Relaxed structures from a DFT study of V on Si's site at the 90° Shockley partial in Si (Fd-3m)

They can include metastable forms and reference structures, such as a clean host or a free molecule. Learned potentials proposed many of the starting structures, and made any amorphous part.

The defect in the dipole's cell (Si575V, charge +1, net moment 1.6 μB), relaxed in r2SCAN:
576
Lattice="18.8602 -18.9094 0.0129 21.0645 18.9094 -0.0214 0 0 15.3992" pbc="T T T"
Si 19.626 -16.15 0.011
Si 21.818 -15.349 0.016
Si 15.045 -13.016 0.007
Si 21.73 -12.989 0.012
Si 17.271 -12.214 0.012
Si 23.917 -12.16 0.012
Si 10.543 -9.87 0.015
Si 17.253 -9.846 0.011
Si 23.898 -9.816 0.01
Si 19.481 -9.057 0.011
Si 19.523 -6.694 0.013
Si 26.136 -6.691 0.005
Si 8.26 -5.882 0.009
Si 15.071 -5.9 0.006
Si 21.752 -5.901 0.011
Si 28.349 -5.929 0.027
Si 28.405 -3.584 0.047
Si 15.174 -3.533 0.007
Si 21.869 -3.541 0.013
Si 3.677 -2.756 0.015
Si 17.45 -2.76 0.009
Si 24.106 -2.747 0.006
Si 17.751 -0.41 0.018
Si 1.069 0.396 0.016
Si 19.993 0.394 0.004
Si 20.263 2.746 0.012
Si 26.993 2.716 0.003
Si 33.957 2.672 -0.01
Si 7.334 2.79 0.002
Si 13.743 2.89 0.019
Si 29.297 3.442 0.038
Si 22.51 3.544 0.015
Si 36.178 3.523 -0.01
Si 15.953 3.598 0.011
Si 29.344 5.837 0.032
Si 16.015 5.934 0.01
Si 22.618 5.904 0.009
Si 31.593 6.635 -0.001
Si 18.226 6.704 0.005
Si 24.86 6.683 0.014
Si 24.892 9.05 0.005
Si 11.64 9.06 -0.01
Si 18.249 9.051 0.002
Si 13.849 9.816 0.022
Si 20.456 9.847 -0.002
Si 27.126 9.834 0.014
Si 13.827 12.148 0.049
Si 20.421 12.204 -0.009
Si 27.103 12.209 -0.001
Si 22.63 12.995 -0.008
Si 22.531 15.355 -0.015
Si 30.589 -2.768 0.058
Si 3.336 -0.397 0.075
Si 7.625 0.427 0.072
Si 13.352 0.608 0.267
Si 31.264 -0.576 0.829
Si 11.136 0.613 1.258
Si 33.435 -0.623 1.737
Si 11.723 -3.426 1.807
Si 10.574 2.863 1.762
Si 16.296 -16.152 1.924
Si 18.504 -15.351 1.934
Si 18.408 -12.992 1.933
Si 25.018 -12.958 1.923
Si 13.885 -12.261 1.934
Si 20.618 -12.202 1.934
Si 13.888 -9.867 1.928
Si 20.592 -9.843 1.933
Si 27.186 -9.816 1.908
Si 16.128 -9.066 1.938
Si 29.406 -9.094 1.926
Si 9.429 -9.04 1.942
Si 22.802 -9.043 1.936
Si 29.406 -6.773 1.934
Si 16.169 -6.689 1.942
Si 22.837 -6.69 1.936
Si 9.436 -6.636 1.929
Si 18.417 -5.91 1.939
Si 25.053 -5.907 1.93
Si 11.689 -5.825 1.869
Si 25.149 -3.554 1.936
Si 4.832 -3.532 1.944
Si 18.528 -3.545 1.945
Si 33.775 -2.922 1.924
Si 20.781 -2.753 1.937
Si 14.062 -2.704 1.912
Si 21.046 -0.399 1.935
Si 27.608 -0.421 1.931
Si 23.309 0.398 1.903
Si 37.654 0.394 1.862
Si 16.969 2.748 1.94
Si 23.611 2.748 1.938
Si 4.066 2.762 1.931
Si 32.712 3.374 1.922
Si 19.194 3.54 1.939
Si 25.895 3.507 1.944
Si 6.221 3.608 1.904
Si 12.71 3.725 1.924
Si 32.709 5.793 1.918
Si 19.299 5.896 1.932
Si 25.979 5.881 1.937
Si 12.732 6.032 1.932
Si 14.949 6.729 1.935
Si 21.521 6.695 1.933
Si 8.338 6.769 1.863
Si 28.262 9.039 1.94
Si 14.955 9.057 1.94
Si 21.557 9.056 1.926
Si 17.154 9.841 1.924
Si 23.78 9.848 1.927
Si 17.118 12.186 1.915
Si 23.756 12.214 1.92
Si 19.308 12.99 1.913
Si 25.979 13.011 1.924
Si 19.203 15.344 1.897
Si 21.39 16.146 1.903
Si 21.043 18.502 1.895
Si 31.586 -5.971 1.986
Si 31.569 -3.625 2.025
Si 27.363 -2.779 1.966
Si 7.057 -2.705 1.954
Si 14.535 -0.376 2.014
Si 4.469 0.414 1.995
Si 16.756 0.394 1.968
Si 30.361 2.65 2.024
Si 28.239 6.643 1.966
Si 6.783 -0.34 2.105
Si 29.802 0.339 2.372
Si 11.236 -0.344 3.467
Si 34.322 0.356 3.705
Si 9.463 3.681 3.696
Si 26.087 -9.07 3.841
Si 12.775 -9.032 3.845
Si 12.794 -6.632 3.825
Si 10.662 -2.65 3.755
Si 36.602 -0.414 3.786
Si 1.075 0.402 3.825
Si 26.524 0.373 3.828
Si 33.982 2.713 3.82
Si 13.684 2.778 3.831
Si 36.205 3.536 3.828
Si 9.445 6.007 3.765
Si 18.24 9.032 3.845
Si 20.446 9.836 3.849
Si 20.414 12.195 3.838
Si 27.145 12.26 3.846
Si 22.62 12.988 3.841
Si 22.515 15.347 3.83
Si 18.115 16.143 3.829
Si 19.63 -16.146 3.86
Si 21.821 -15.345 3.866
Si 15.059 -13.008 3.854
Si 21.723 -12.992 3.86
Si 17.282 -12.213 3.858
Si 23.919 -12.196 3.857
Si 10.546 -9.869 3.861
Si 23.886 -9.851 3.857
Si 17.26 -9.847 3.858
Si 19.485 -9.061 3.859
Si 19.524 -6.699 3.86
Si 26.094 -6.741 3.854
Si 28.31 -6.037 3.854
Si 15.057 -5.872 3.865
Si 21.748 -5.904 3.86
Si 8.323 -5.801 3.863
Si 28.335 -3.729 3.867
Si 34.831 -3.633 3.874
Si 15.134 -3.495 3.873
Si 21.857 -3.548 3.861
Si 8.311 -3.386 3.854
Si 3.653 -2.762 3.856
Si 24.083 -2.756 3.858
Si 17.43 -2.747 3.873
Si 3.314 -0.403 3.858
Si 17.73 -0.397 3.934
Si 24.305 -0.401 3.853
Si 13.436 0.421 3.908
Si 19.999 0.394 3.893
Si 20.27 2.747 3.866
Si 26.983 2.706 3.893
Si 7.287 2.893 3.856
Si 15.903 3.542 3.859
Si 22.516 3.543 3.861
Si 29.35 5.831 3.915
Si 15.995 5.893 3.856
Si 22.625 5.908 3.857
Si 31.603 6.636 3.851
Si 18.208 6.68 3.853
Si 24.869 6.692 3.856
Si 11.64 6.769 3.852
Si 11.637 9.089 3.857
Si 24.908 9.068 3.851
Si 13.852 9.823 3.86
Si 27.147 9.869 3.856
Si 13.837 12.152 3.875
Si 16.028 12.939 3.856
Si 30.468 -2.858 3.989
Si 29.316 3.433 3.976
Si 7.694 0.602 4.122
Si 29.891 -0.624 4.557
Si 9.9 0.604 5.123
Si 27.699 -0.611 5.581
Si 10.439 2.848 5.629
Si 11.714 -3.435 5.741
Si 33.444 -0.434 5.697
Si 37.715 0.402 5.706
Si 8.351 6.745 5.716
Si 21.108 18.512 5.742
Si 16.292 -16.151 5.781
Si 18.501 -15.356 5.788
Si 18.405 -12.996 5.788
Si 25.014 -12.946 5.797
Si 13.937 -12.204 5.78
Si 20.615 -12.208 5.788
Si 20.584 -9.851 5.787
Si 13.914 -9.829 5.769
Si 27.191 -9.83 5.761
Si 22.793 -9.06 5.782
Si 29.399 -9.069 5.792
Si 9.429 -9.044 5.788
Si 16.15 -9.048 5.782
Si 16.184 -6.68 5.781
Si 22.819 -6.713 5.787
Si 29.4 -6.747 5.798
Si 9.435 -6.643 5.785
Si 31.608 -6.012 5.817
Si 18.429 -5.906 5.785
Si 25.03 -5.944 5.78
Si 11.684 -5.832 5.764
Si 31.589 -3.691 5.846
Si 25.094 -3.608 5.788
Si 4.812 -3.543 5.776
Si 18.542 -3.546 5.788
Si 27.302 -2.897 5.776
Si 20.793 -2.751 5.79
Si 33.714 -2.801 5.764
Si 7.025 -2.706 5.769
Si 14.025 -2.698 5.822
Si 21.08 -0.401 5.81
Si 4.297 0.406 5.818
Si 23.32 0.405 5.803
Si 16.955 2.744 5.79
Si 4.065 2.772 5.781
Si 23.602 2.756 5.794
Si 19.187 3.534 5.786
Si 25.872 3.531 5.795
Si 32.858 3.514 5.781
Si 6.226 3.627 5.8
Si 12.654 3.579 5.757
Si 12.699 5.924 5.764
Si 19.295 5.894 5.781
Si 25.971 5.899 5.788
Si 32.781 5.887 5.772
Si 14.914 6.684 5.775
Si 21.52 6.689 5.78
Si 28.224 6.675 5.807
Si 14.939 9.023 5.776
Si 21.554 9.051 5.774
Si 28.256 9.059 5.786
Si 17.148 9.802 5.771
Si 23.777 9.84 5.775
Si 17.13 12.142 5.763
Si 23.748 12.206 5.766
Si 19.312 12.983 5.763
Si 25.969 13.002 5.767
Si 19.225 15.341 5.752
Si 21.41 16.147 5.759
Si 6.512 -0.373 5.881
Si 16.601 0.4 5.86
Si 30.635 2.69 5.877
Si 14.275 -0.338 5.955
Si 31.269 0.385 6.113
Si 9.807 -0.375 7.31
Si 10.409 -2.681 7.597
Si 26.8 0.339 7.601
Si 34.523 0.371 7.597
Si 9.458 3.672 7.589
Si 9.435 5.995 7.643
Si 19.625 -16.149 7.719
Si 21.818 -15.35 7.72
Si 15.064 -12.995 7.712
Si 21.728 -12.991 7.715
Si 17.286 -12.203 7.715
Si 23.916 -12.163 7.714
Si 10.549 -9.859 7.715
Si 17.26 -9.836 7.713
Si 23.896 -9.819 7.711
Si 12.785 -9.05 7.697
Si 19.487 -9.052 7.713
Si 26.105 -9.039 7.688
Si 12.818 -6.665 7.676
Si 19.525 -6.689 7.717
Si 26.131 -6.699 7.704
Si 8.26 -5.881 7.708
Si 15.075 -5.896 7.708
Si 21.754 -5.899 7.715
Si 28.345 -5.938 7.721
Si 28.395 -3.594 7.726
Si 34.828 -3.644 7.655
Si 8.184 -3.508 7.697
Si 15.177 -3.53 7.71
Si 21.867 -3.538 7.721
Si 3.677 -2.754 7.719
Si 17.454 -2.757 7.715
Si 24.104 -2.748 7.714
Si 17.761 -0.408 7.73
Si 24.478 -0.406 7.676
Si 36.727 -0.412 7.652
Si 1.066 0.396 7.738
Si 20.009 0.393 7.724
Si 20.264 2.746 7.716
Si 27.027 2.703 7.683
Si 34.01 2.706 7.708
Si 7.331 2.79 7.701
Si 13.741 2.89 7.719
Si 29.332 3.447 7.735
Si 22.51 3.542 7.717
Si 36.219 3.548 7.7
Si 15.95 3.6 7.709
Si 29.359 5.844 7.715
Si 16.013 5.936 7.706
Si 22.617 5.903 7.71
Si 31.608 6.65 7.696
Si 11.641 6.737 7.684
Si 18.225 6.703 7.706
Si 24.858 6.682 7.712
Si 18.249 9.049 7.703
Si 11.64 9.06 7.69
Si 24.891 9.051 7.704
Si 13.857 9.793 7.703
Si 20.455 9.847 7.698
Si 27.123 9.842 7.708
Si 13.847 12.117 7.712
Si 20.422 12.205 7.693
Si 27.1 12.215 7.697
Si 16.032 12.928 7.673
Si 22.63 12.997 7.694
Si 22.533 15.357 7.691
Si 18.118 16.132 7.671
Si 30.611 -2.876 7.802
Si 3.334 -0.396 7.785
Si 7.62 0.426 7.77
Si 13.35 0.607 7.967
Si 31.191 -0.634 8.244
Si 11.132 0.612 8.956
Si 33.345 -0.623 9.345
Si 11.722 -3.424 9.507
Si 10.573 2.863 9.461
Si 16.299 -16.154 9.645
Si 18.505 -15.351 9.645
Si 18.409 -12.991 9.64
Si 25.017 -12.959 9.625
Si 13.891 -12.253 9.636
Si 20.62 -12.2 9.638
Si 13.892 -9.861 9.63
Si 20.595 -9.841 9.636
Si 27.184 -9.82 9.609
Si 16.132 -9.062 9.64
Si 29.401 -9.096 9.629
Si 9.43 -9.037 9.641
Si 22.805 -9.039 9.638
Si 29.402 -6.774 9.634
Si 16.173 -6.685 9.645
Si 22.844 -6.687 9.639
Si 9.436 -6.633 9.629
Si 18.421 -5.906 9.643
Si 25.062 -5.902 9.631
Si 11.689 -5.823 9.569
Si 4.831 -3.532 9.647
Si 25.164 -3.548 9.64
Si 33.776 -2.913 9.594
Si 14.061 -2.703 9.612
Si 20.791 -2.749 9.646
Si 21.096 -0.398 9.647
Si 27.675 -0.428 9.649
Si 23.388 0.389 9.622
Si 37.659 0.392 9.631
Si 23.627 2.745 9.631
Si 4.066 2.761 9.634
Si 16.967 2.753 9.64
Si 32.734 3.392 9.626
Si 19.193 3.541 9.64
Si 25.91 3.497 9.626
Si 6.22 3.607 9.606
Si 12.708 3.725 9.623
Si 32.718 5.806 9.618
Si 19.297 5.897 9.633
Si 25.985 5.876 9.627
Si 12.731 6.032 9.631
Si 14.948 6.729 9.633
Si 21.52 6.696 9.632
Si 28.238 6.656 9.643
Si 8.337 6.766 9.565
Si 28.261 9.048 9.629
Si 14.955 9.055 9.637
Si 21.555 9.057 9.627
Si 17.153 9.839 9.625
Si 23.779 9.848 9.627
Si 17.118 12.183 9.619
Si 23.755 12.214 9.622
Si 19.308 12.987 9.617
Si 25.978 13.011 9.625
Si 19.205 15.34 9.607
Si 21.391 16.145 9.613
Si 21.047 18.501 9.633
Si 31.619 -6.084 9.669
Si 31.635 -3.782 9.672
Si 18.535 -3.541 9.651
Si 27.386 -2.778 9.658
Si 7.057 -2.706 9.656
Si 14.533 -0.375 9.714
Si 4.471 0.414 9.701
Si 16.753 0.398 9.669
Si 30.391 2.678 9.717
Si 6.785 -0.34 9.807
Si 29.905 0.353 9.869
Si 11.234 -0.344 11.165
Si 34.12 0.277 11.448
Si 9.464 3.68 11.396
Si 26.098 -9.054 11.542
Si 12.773 -9.032 11.546
Si 12.794 -6.632 11.525
Si 10.661 -2.65 11.455
Si 36.485 -0.43 11.501
Si 1.086 0.403 11.545
Si 33.936 2.663 11.539
Si 13.683 2.779 11.53
Si 36.168 3.509 11.536
Si 9.445 6.004 11.466
Si 31.599 6.638 11.55
Si 24.873 6.689 11.55
Si 18.237 9.034 11.548
Si 24.909 9.065 11.547
Si 20.412 12.194 11.543
Si 27.146 12.256 11.545
Si 22.62 12.985 11.543
Si 22.514 15.343 11.536
Si 18.097 16.143 11.53
Si 19.634 -16.146 11.567
Si 21.824 -15.342 11.569
Si 15.04 -13.028 11.559
Si 21.728 -12.988 11.563
Si 17.269 -12.224 11.562
Si 23.923 -12.188 11.559
Si 10.546 -9.868 11.562
Si 17.256 -9.855 11.56
Si 23.896 -9.84 11.558
Si 19.484 -9.062 11.56
Si 19.53 -6.698 11.562
Si 26.116 -6.719 11.556
Si 28.332 -5.996 11.56
Si 15.056 -5.872 11.566
Si 21.758 -5.898 11.563
Si 8.323 -5.802 11.563
Si 28.376 -3.67 11.574
Si 34.81 -3.622 11.565
Si 15.134 -3.495 11.573
Si 21.879 -3.54 11.566
Si 8.311 -3.388 11.554
Si 30.59 -2.98 11.599
Si 3.652 -2.765 11.561
Si 17.429 -2.745 11.572
Si 24.114 -2.743 11.566
Si 3.321 -0.406 11.568
Si 17.733 -0.395 11.629
Si 24.422 -0.395 11.583
Si 13.432 0.422 11.605
Si 20.007 0.394 11.585
Si 26.693 0.368 11.61
Si 20.275 2.747 11.562
Si 26.992 2.722 11.586
Si 7.289 2.891 11.557
Si 15.9 3.548 11.56
Si 22.524 3.541 11.554
Si 29.288 3.482 11.641
Si 15.992 5.9 11.56
Si 22.628 5.906 11.553
Si 29.341 5.861 11.59
Si 18.207 6.682 11.554
Si 11.639 6.768 11.553
Si 11.635 9.087 11.558
Si 13.858 9.802 11.571
Si 20.445 9.836 11.55
Si 27.148 9.865 11.554
Si 13.844 12.121 11.594
Si 16.02 12.946 11.552
Si 7.699 0.602 11.823
Si 30.517 -0.675 11.905
Si 9.903 0.604 12.825
Si 10.441 2.848 13.329
Si 11.713 -3.436 13.44
Si 27.949 -0.503 13.437
Si 32.994 -0.504 13.404
Si 37.664 0.386 13.389
Si 8.351 6.744 13.415
Si 21.077 18.507 13.436
Si 16.276 -16.163 13.478
Si 18.489 -15.36 13.487
Si 18.401 -12.999 13.487
Si 25.016 -12.946 13.497
Si 13.901 -12.238 13.48
Si 20.614 -12.205 13.488
Si 13.898 -9.852 13.469
Si 20.591 -9.845 13.487
Si 27.19 -9.832 13.462
Si 16.136 -9.062 13.481
Si 29.394 -9.071 13.492
Si 9.428 -9.046 13.488
Si 22.803 -9.045 13.482
Si 16.178 -6.69 13.479
Si 22.843 -6.691 13.487
Si 29.393 -6.75 13.502
Si 9.434 -6.645 13.485
Si 31.6 -6.034 13.533
Si 18.425 -5.911 13.483
Si 25.06 -5.905 13.481
Si 11.682 -5.833 13.464
Si 18.541 -3.55 13.484
Si 25.167 -3.557 13.486
Si 4.816 -3.549 13.477
Si 20.794 -2.752 13.486
Si 27.39 -2.797 13.498
Si 33.694 -2.789 13.459
Si 7.027 -2.708 13.469
Si 14.022 -2.698 13.521
Si 21.086 -0.401 13.497
Si 4.311 0.407 13.518
Si 23.33 0.404 13.486
Si 30.482 2.622 13.526
Si 16.955 2.745 13.488
Si 4.07 2.772 13.481
Si 23.603 2.757 13.489
Si 32.758 3.438 13.478
Si 19.19 3.535 13.482
Si 25.871 3.536 13.493
Si 6.229 3.628 13.5
Si 12.655 3.579 13.457
Si 32.737 5.833 13.472
Si 12.7 5.924 13.464
Si 19.296 5.895 13.479
Si 25.969 5.901 13.486
Si 14.914 6.688 13.485
Si 21.522 6.687 13.477
Si 28.224 6.67 13.509
Si 14.936 9.027 13.495
Si 21.555 9.049 13.473
Si 28.256 9.055 13.487
Si 17.144 9.809 13.473
Si 23.78 9.836 13.473
Si 17.12 12.151 13.464
Si 23.75 12.202 13.466
Si 19.304 12.984 13.465
Si 25.972 12.996 13.468
Si 19.207 15.342 13.454
Si 21.396 16.145 13.459
Si 31.598 -3.721 13.56
Si 6.521 -0.374 13.582
Si 16.595 0.402 13.552
Si 14.271 -0.337 13.651
V 30.437 0.181 14.061
Si 9.811 -0.375 15.012
Si 34.351 0.322 15.21
Si 10.41 -2.682 15.297
Si 36.619 -0.415 15.304
Si 26.73 0.359 15.322
Si 9.461 3.673 15.289
Si 9.437 5.996 15.343
Si 12.779 -9.058 15.396
Si 26.106 -9.034 15.386
Si 12.814 -6.671 15.374
Si 34.801 -3.638 15.359
Si 8.185 -3.509 15.397
Si 24.431 -0.401 15.383
Si 11.642 6.737 15.383
Si 16.019 12.937 15.375
Si 18.093 16.139 15.369
